Relaxed crystal structures

Sc7As2Te2 (Imm2), relaxed in r2SCAN:
{"group": "Imm2", "cell": {"a": 3.869, "b": 14.365, "c": 8.75}, "sites": [["Sc", "2a", 0, 0, 0], ["Sc", "4d", 0, 0.1259, 0.4087], ["Sc", "4d", 0, 0.3182, 0.6157], ["Sc", "4d", 0, 0.3434, 0.2389], ["As", "4d", 0, 0.243, 0.9218], ["Te", "2a", 0, 0, 0.6688], ["Te", "2b", 0, 0.5, 0.7595]]}

Y7Al2Te2 (Imm2), relaxed in r2SCAN:
{"group": "Imm2", "cell": {"a": 4.357, "b": 15.123, "c": 9.582}, "sites": [["Y", "2a", 0, 0, 0], ["Y", "4d", 0, 0.1298, 0.4005], ["Y", "4d", 0, 0.3192, 0.6159], ["Y", "4d", 0, 0.3547, 0.2394], ["Al", "4d", 0, 0.2313, 0.9201], ["Te", "2a", 0, 0, 0.658], ["Te", "2b", 0, 0.5, 0.7643]]}

Lu7Fe2Te2 (Imm2), no spin, relaxed in r2SCAN:
{"group": "Imm2", "cell": {"a": 3.792, "b": 15.149, "c": 9.186}, "sites": [["Lu", "2a", 0, 0, 0], ["Lu", "4d", 0, 0.1379, 0.4197], ["Lu", "4d", 0, 0.3135, 0.6308], ["Lu", "4d", 0, 0.3504, 0.2697], ["Fe", "4d", 0, 0.2328, 0.9388], ["Te", "2a", 0, 0, 0.6629], ["Te", "2b", 0, 0.5, 0.7696]]}

Ag7Te2Se2 (Cm), relaxed in r2SCAN:
{"group": "Cm", "cell": {"a": 9.354, "b": 8.956, "c": 6.345, "beta": 93.26}, "sites": [["Ag", "2a", 0, 0, 0], ["Ag", "2a", 0.1104, 0, 0.5808], ["Ag", "2a", 0.4443, 0, 0.6213], ["Ag", "4b", 0.3156, 0.2617, 0.1086], ["Ag", "4b", 0.3442, 0.3216, 0.6298], ["Te", "4b", 0.0593, 0.2677, 0.3753], ["Se", "2a", 0.2727, 0, 0.9344], ["Se", "2a", 0.719, 0, 0.8921]]}

Ag4TeSe (P21), relaxed in r2SCAN:
{"group": "P2_1", "cell": {"a": 4.664, "b": 7.815, "c": 7.641, "beta": 91.62}, "sites": [["Ag", "2a", -0.1772, 0.369, 0.186], ["Ag", "2a", 0.6356, 0.6485, 0.6977], ["Ag", "2a", 0.6968, 0.035, -0.0033], ["Ag", "2a", 0.677, 0.9943, 0.5965], ["Se", "2a", 0.2036, 0.1944, 0.9695], ["Te", "2a", 0.1869, 0.8353, 0.4536]]}
